Relaxed structures from a DFT study of the Σ3 (110) twist grain boundary in diamond-cubic C

They can include metastable forms and reference structures, such as a clean host or a free molecule. Learned potentials proposed many of the starting structures, and made any amorphous part.

One form of the boundary (C102), relaxed in r2SCAN:
102
Lattice="4.3601 0 0 0 6.1662 0 0.7263 -2.0549 21.5993" pbc="T T T"
C 3.628 1.284 0.002
C 3.633 2.825 0.009
C 2.185 5.395 0.007
C 1.443 1.283 1.245
C 1.461 2.828 1.244
C 4.349 0.77 1.264
C 2.916 3.34 1.269
C 2.91 4.88 1.268
C 4.36 5.397 1.263
C 2.152 0.765 2.496
C 3.603 1.281 2.536
C 3.663 2.829 2.537
C 0.754 3.346 2.495
C 0.729 4.883 2.521
C 2.18 5.394 2.523
C 1.381 1.293 3.711
C 1.525 2.818 3.711
C 4.308 0.755 3.808
C 2.958 3.356 3.81
C 2.911 4.888 3.804
C 4.356 5.389 3.803
C 2.018 0.805 4.907
C 0.888 3.306 4.907
C 0.757 4.826 5.035
C 2.15 5.451 5.036
C 3.488 1.304 5.067
C 3.778 2.807 5.067
C 1.599 1.304 6.361
C 1.307 2.807 6.361
C 4.33 4.826 6.395
C 2.937 5.451 6.395
C 3.069 0.805 6.522
C 4.197 3.306 6.522
C 0.78 0.755 7.619
C 2.127 3.356 7.619
C 2.175 4.889 7.626
C 0.731 5.389 7.626
C 3.707 1.293 7.718
C 3.56 2.818 7.718
C 2.908 -0.771 8.909
C 2.937 0.765 8.935
C 1.485 1.281 8.89
C 1.421 2.83 8.89
C 4.33 3.346 8.935
C 4.358 4.883 8.909
C 0.728 -0.769 10.166
C 0.744 0.77 10.158
C 3.649 1.283 10.187
C 3.618 2.828 10.187
C 2.163 3.341 10.158
C 2.178 4.881 10.166
C 2.908 -0.769 11.433
C 2.924 0.77 11.441
C 1.469 1.283 11.413
C 1.438 2.828 11.413
C 4.343 3.341 11.441
C 4.358 4.881 11.433
C 0.728 -0.771 12.69
C 0.757 0.765 12.665
C 3.665 1.281 12.709
C 3.601 2.83 12.709
C 2.15 3.346 12.665
C 2.178 4.883 12.69
C 1.527 1.293 13.881
C 1.38 2.818 13.881
C 4.356 -1.278 13.973
C 2.911 -0.777 13.973
C 2.96 0.755 13.98
C 4.307 3.356 13.98
C 0.889 0.805 15.077
C 2.017 3.306 15.077
C 2.15 -1.34 15.205
C 0.757 -0.715 15.205
C 3.779 1.304 15.238
C 3.488 2.807 15.238
C 1.308 1.304 16.532
C 1.599 2.807 16.532
C 2.937 -1.34 16.564
C 4.33 -0.715 16.564
C 4.198 0.805 16.692
C 3.069 3.306 16.692
C 0.731 -1.278 17.796
C 2.175 -0.777 17.795
C 2.128 0.756 17.79
C 0.778 3.356 17.791
C 3.561 1.293 17.888
C 3.706 2.818 17.888
C 2.907 -1.283 19.076
C 4.358 -0.772 19.078
C 4.333 0.765 19.104
C 1.424 1.282 19.062
C 1.484 2.83 19.064
C 2.935 3.346 19.104
C 0.726 -1.286 20.336
C 2.177 -0.769 20.332
C 2.17 0.772 20.33
C 0.738 3.341 20.335
C 3.625 1.283 20.355
C 3.643 2.828 20.355
C 2.901 -1.284 21.592
C 1.453 1.286 21.59
C 1.459 2.827 21.597

One form of the boundary (C202), relaxed in r2SCAN:
202
Lattice="8.7203 0 0 0 6.1662 0.0001 -2.8213 -1.8569 21.3774" pbc="T T T"
C 4.353 0.773 0.002
C 8.713 0.771 0.001
C 5.805 1.288 0.009
C 5.812 2.827 0.011
C 7.266 3.343 0.025
C 7.273 4.885 0.021
C 0.007 5.395 -0.001
C 4.367 5.394 -0.002
C 2.174 0.763 1.233
C 0.726 3.334 1.234
C 0.737 4.874 1.246
C 2.191 5.392 1.246
C 6.529 0.776 1.271
C 3.625 1.29 1.253
C 7.982 1.28 1.262
C 3.636 2.83 1.264
C 7.99 2.825 1.284
C 5.088 3.347 1.277
C 5.096 4.889 1.257
C 6.549 5.399 1.278
C -0.017 0.758 2.507
C 4.335 0.792 2.512
C 1.439 1.271 2.469
C 5.789 1.295 2.531
C 1.462 2.802 2.477
C 2.897 3.348 2.526
C 2.929 4.889 2.51
C 7.29 4.884 2.547
C 0.025 5.37 2.505
C 4.379 5.412 2.499
C 5.81 2.834 2.566
C 7.266 3.347 2.573
C 2.128 0.793 3.742
C 0.759 3.233 3.692
C 5.137 4.901 3.744
C 6.484 0.809 3.802
C 3.569 1.318 3.772
C 7.938 1.287 3.769
C 8.061 2.801 3.818
C 3.572 2.855 3.822
C 5.063 3.391 3.813
C 0.828 4.821 3.754
C 2.206 5.405 3.765
C 6.575 5.397 3.823
C 1.306 1.33 4.885
C 0.143 5.418 4.899
C 4.416 5.443 4.887
C -0.054 0.763 4.967
C 4.26 0.757 4.991
C 5.619 1.354 5.031
C 7.462 4.878 5.028
C 2.987 4.951 4.99
C 5.431 2.877 5.214
C 7.788 3.37 5.235
C 3.049 3.474 5.222
C 6.66 2.871 6.113
C 4.345 3.444 6.123
C 1.949 1.474 6.222
C 3.359 0.84 6.291
C 7.789 0.76 6.31
C 6.43 1.363 6.289
C 1.916 2.99 6.259
C 0.365 3.48 6.285
C 4.616 4.953 6.313
C 0.355 4.97 6.372
C 7.641 5.445 6.44
C 3.196 5.51 6.427
C 1.173 0.897 7.522
C 5.549 0.881 7.514
C -0.266 1.377 7.545
C 4.073 1.386 7.521
C 3.995 2.909 7.514
C 6.965 3.442 7.524
C 5.473 5.48 7.507
C 1.127 -0.646 7.556
C -0.289 2.925 7.565
C 2.544 3.448 7.587
C 2.527 4.983 7.609
C 6.901 4.958 7.585
C -1.064 -0.674 8.824
C 3.302 -0.668 8.821
C -1.03 0.867 8.808
C 3.333 0.871 8.798
C 1.88 1.391 8.798
C 6.235 1.377 8.79
C 1.849 2.926 8.823
C 6.213 2.913 8.763
C 0.407 3.44 8.82
C 4.762 3.439 8.76
C 0.389 4.991 8.815
C 4.752 4.981 8.783
C 5.491 -0.674 10.048
C 5.501 0.868 10.049
C 4.038 2.925 10.045
C 6.939 3.437 10.046
C 1.131 -0.668 10.071
C 1.139 0.87 10.067
C -0.312 1.386 10.07
C 4.048 1.386 10.051
C -0.327 2.928 10.068
C 2.584 3.439 10.067
C 2.585 4.983 10.068
C 6.943 4.981 10.063
C -1.044 -0.671 11.315
C 3.314 -0.673 11.309
C -1.04 0.872 11.332
C 3.315 0.871 11.31
C 1.861 1.384 11.332
C 6.226 1.382 11.31
C 1.852 2.924 11.327
C 6.212 2.924 11.307
C 0.398 3.442 11.328
C 4.76 3.44 11.311
C 0.408 4.984 11.33
C 4.769 4.978 11.307
C 1.147 -0.671 12.595
C 5.51 -0.681 12.562
C 1.137 0.871 12.618
C 5.492 0.869 12.557
C -0.314 1.397 12.615
C 4.05 1.384 12.555
C -0.336 2.933 12.588
C 4.019 2.919 12.579
C 2.566 3.438 12.58
C 6.929 3.442 12.57
C 2.597 4.978 12.556
C 6.963 4.983 12.553
C 3.372 -0.674 13.768
C -1.002 -0.648 13.792
C 3.355 0.862 13.791
C 6.188 1.384 13.813
C 6.165 2.932 13.833
C 4.773 4.956 13.821
C 0.426 -1.171 13.871
C -1.065 0.868 13.853
C 1.904 1.401 13.863
C 1.826 2.924 13.856
C 0.351 3.429 13.864
C 4.726 3.413 13.856
C -1.742 -1.135 14.938
C 2.703 -1.2 14.951
C 5.544 -0.66 15.006
C 1.284 -0.643 15.064
C 5.534 0.83 15.093
C 3.983 1.32 15.119
C -0.531 2.947 15.089
C -1.89 3.55 15.068
C 2.54 3.47 15.086
C 3.95 2.836 15.155
C 1.554 0.866 15.254
C -0.761 1.438 15.264
C -1.889 0.939 16.143
C 2.85 0.836 16.156
C 0.468 1.432 16.163
C -1.563 -0.569 16.349
C 0.28 2.955 16.346
C 2.912 -0.642 16.388
C 5.953 3.546 16.411
C 1.639 3.553 16.387
C 1.483 -1.133 16.49
C 5.757 -1.108 16.478
C 4.593 2.98 16.492
C -0.676 -1.087 17.554
C 3.693 -1.095 17.613
C 0.762 -0.592 17.633
C 5.072 -0.511 17.623
C 0.836 0.919 17.564
C -2.162 1.509 17.559
C 2.327 1.454 17.556
C -2.039 3.023 17.609
C 2.33 2.992 17.605
C -0.585 3.501 17.576
C 3.771 3.516 17.636
C 5.14 1.077 17.685
C -1.391 -0.575 18.831
C -1.367 0.963 18.804
C 0.089 1.476 18.811
C 0.11 3.015 18.847
C 1.52 -1.102 18.878
C 5.874 -1.061 18.872
C 2.97 -0.58 18.867
C 3.002 0.962 18.851
C 4.437 1.508 18.901
C 4.46 3.038 18.908
C 1.564 3.518 18.865
C 5.916 3.552 18.87
C -0.649 -1.09 20.099
C 3.708 -1.082 20.131
C 0.803 -0.579 20.12
C 5.162 -0.564 20.131
C 0.811 0.963 20.1
C 5.173 0.975 20.144
C -2.091 1.485 20.093
C 2.263 1.48 20.113
C -2.083 3.03 20.115
C 2.275 3.02 20.125
C -0.63 3.534 20.107
C 3.726 3.547 20.144
C -1.374 -0.576 21.356
C -1.366 0.966 21.353
C 0.087 1.483 21.366
C 0.094 3.022 21.368

One form of the boundary (C102), relaxed in r2SCAN:
102
Lattice="4.3601 0 0 0 6.1662 0 -1.3324 0 21.2971" pbc="T T T"
C 0.005 3.853 0.008
C 1.458 4.368 0.012
C 1.454 5.91 0.008
C 3.638 5.91 1.244
C 0.731 0.257 1.261
C 0.718 1.798 1.253
C 2.17 2.314 1.251
C 2.184 3.854 1.273
C 3.638 4.368 1.269
C 2.921 0.257 2.486
C 2.883 1.799 2.503
C -0.021 2.312 2.51
C 0.013 3.847 2.537
C 1.456 4.369 2.546
C 1.47 5.913 2.522
C 3.689 5.896 3.711
C 0.741 0.259 3.786
C 0.667 1.819 3.777
C 2.126 2.311 3.772
C 2.192 3.845 3.801
C 3.656 4.377 3.778
C 2.981 0.242 4.862
C 2.819 1.71 4.979
C -0.193 2.314 5.009
C 1.559 5.896 4.988
C 3.992 3.822 5.185
C 1.794 4.409 5.186
C 0.791 3.822 6.092
C 2.99 4.409 6.092
C 1.965 1.71 6.299
C 0.616 2.314 6.27
C 3.225 5.896 6.289
C 1.803 0.242 6.414
C -0.317 0.259 7.492
C -0.243 1.819 7.502
C 2.658 2.311 7.506
C 2.591 3.845 7.476
C 1.127 4.376 7.498
C 1.095 5.896 7.565
C 0.41 3.847 8.74
C 3.327 4.369 8.732
C 1.863 0.256 8.787
C 1.901 1.799 8.775
C 0.445 2.311 8.77
C 3.314 5.913 8.756
C -0.305 0.257 10.02
C -0.293 1.797 10.03
C 2.614 2.315 10.029
C 2.598 3.855 10.004
C 1.144 4.367 10.006
C 1.148 5.91 10.026
C 1.88 0.256 11.271
C 1.884 1.799 11.291
C 0.43 2.311 11.293
C 0.413 3.852 11.268
C 3.321 4.369 11.267
C 3.332 5.909 11.277
C -0.286 0.253 12.541
C 2.583 3.855 12.527
C 1.127 4.367 12.522
C 1.165 5.91 12.51
C -0.299 1.797 12.565
C 2.618 2.319 12.557
C 1.933 0.27 13.732
C 1.901 1.79 13.799
C 0.436 2.321 13.821
C 0.37 3.855 13.791
C 3.271 4.347 13.795
C 3.344 5.907 13.805
C 1.225 5.924 14.883
C -0.198 0.27 15.008
C 2.411 3.852 15.027
C 1.063 4.456 14.998
C 0.038 1.757 15.205
C 2.236 2.344 15.205
C 1.234 1.757 16.111
C -0.965 2.344 16.112
C 1.469 0.27 16.309
C 3.22 3.852 16.288
C 0.209 4.456 16.318
C 0.047 5.924 16.435
C -0.629 1.79 17.519
C 0.836 2.321 17.496
C 0.902 3.856 17.525
C 2.361 4.347 17.52
C 2.287 5.908 17.511
C -0.661 0.27 17.586
C 1.558 0.253 18.775
C 1.571 1.797 18.751
C 3.015 2.319 18.76
C 3.048 3.855 18.787
C 0.144 4.368 18.794
C 0.107 5.91 18.811
C -0.61 1.799 20.028
C 0.844 2.312 20.024
C 0.858 3.852 20.046
C 2.31 4.368 20.044
C 2.297 5.91 20.036
C -0.61 0.256 20.053
C 1.574 0.256 21.289
C 1.57 1.798 21.285
C 3.023 2.313 21.29

One form of the boundary (C102), relaxed in r2SCAN:
102
Lattice="4.3601 0 0 0 6.1662 0 0.7266 -2.0552 21.6238" pbc="T T T"
C 4.355 0.771 0
C 1.448 1.284 0.002
C 1.453 2.826 0.002
C 2.907 3.34 -0.002
C 2.912 4.882 -0.002
C 0.005 5.395 -0.001
C 2.167 0.77 1.261
C 3.621 1.284 1.258
C 3.644 2.826 1.257
C 0.738 3.34 1.261
C 0.73 4.882 1.258
C 2.181 5.395 1.258
C 4.328 0.769 2.515
C 1.423 1.282 2.522
C 1.483 2.829 2.522
C 2.938 3.342 2.514
C 2.911 4.88 2.514
C 4.358 5.397 2.515
C 2.111 0.75 3.782
C 3.559 1.284 3.771
C 3.707 2.827 3.77
C 0.795 3.361 3.782
C 0.745 4.885 3.774
C 2.163 5.392 3.774
C 4.188 0.764 5.011
C 1.281 1.298 4.991
C 1.625 2.813 4.991
C 3.078 3.347 5.01
C 2.924 4.873 4.977
C 4.343 5.404 4.978
C 3.079 0.764 6.431
C 1.626 1.298 6.45
C 1.28 2.813 6.45
C 4.188 3.347 6.431
C 4.343 4.873 6.463
C 2.924 5.404 6.463
C 0.797 0.749 7.659
C 3.709 1.284 7.671
C 3.558 2.827 7.671
C 2.11 3.361 7.659
C 2.162 4.885 7.667
C 0.744 5.392 7.667
C 2.91 -0.769 8.926
C 2.941 0.769 8.927
C 1.486 1.282 8.919
C 1.421 2.829 8.919
C 4.326 3.342 8.927
C 4.357 4.88 8.926
C 0.728 -0.771 10.182
C 0.746 0.77 10.18
C 3.651 1.284 10.185
C 3.616 2.826 10.185
C 2.161 3.341 10.18
C 2.179 4.882 10.182
C 2.908 -0.771 11.442
C 2.926 0.77 11.444
C 1.471 1.284 11.439
C 1.436 2.827 11.439
C 4.341 3.341 11.444
C 4.359 4.882 11.442
C 0.73 -0.769 12.698
C 0.761 0.769 12.697
C 3.666 1.282 12.705
C 3.601 2.829 12.705
C 2.146 3.342 12.697
C 2.176 4.88 12.698
C 4.343 -1.281 13.957
C 2.924 -0.774 13.957
C 2.977 0.749 13.965
C 1.529 1.284 13.953
C 1.378 2.827 13.953
C 4.29 3.361 13.965
C 2.163 -1.293 15.16
C 0.744 -0.762 15.16
C 0.899 0.764 15.193
C 3.806 1.298 15.174
C 3.461 2.813 15.174
C 2.008 3.347 15.193
C 0.743 -1.293 16.646
C 2.163 -0.762 16.646
C 2.008 0.764 16.613
C 3.461 1.298 16.632
C 3.806 2.813 16.632
C 0.898 3.347 16.613
C 4.292 0.749 17.842
C 2.975 3.361 17.842
C 2.924 -1.282 17.85
C 4.342 -0.774 17.85
C 1.379 1.284 17.854
C 1.528 2.827 17.853
C 0.729 -1.287 19.109
C 2.176 -0.769 19.11
C 2.149 0.769 19.11
C 3.604 1.282 19.102
C 3.664 2.829 19.102
C 0.758 3.342 19.109
C 2.905 -1.285 20.366
C 4.357 -0.771 20.366
C 4.349 0.771 20.363
C 1.443 1.285 20.367
C 1.466 2.826 20.366
C 2.92 3.34 20.363

The cleaved cell (C24), relaxed in r2SCAN:
24
Lattice="2.9068 -2.0554 0 1.4534 2.0554 0 0 0 28.104" pbc="T T F"
C 2.252 -1.589 7.257
C 3.556 -0.97 7.257
C 1.429 -1.008 8.364
C 1.472 0.504 8.364
C 2.179 -1.538 9.648
C 3.629 -1.022 9.648
C 1.45 -1.022 10.904
C 1.451 0.518 10.904
C 2.177 -1.537 12.164
C 3.63 -1.023 12.164
C 1.45 -1.023 13.422
C 1.451 0.519 13.422
C 2.177 -1.537 14.682
C 3.63 -1.023 14.682
C 1.45 -1.023 15.94
C 1.451 0.519 15.94
C 2.178 -1.537 17.2
C 3.63 -1.022 17.2
C 1.449 -1.022 18.456
C 1.452 0.518 18.456
C 2.199 -1.552 19.74
C 3.609 -1.008 19.74
C 1.376 -0.97 20.847
C 1.525 0.466 20.847
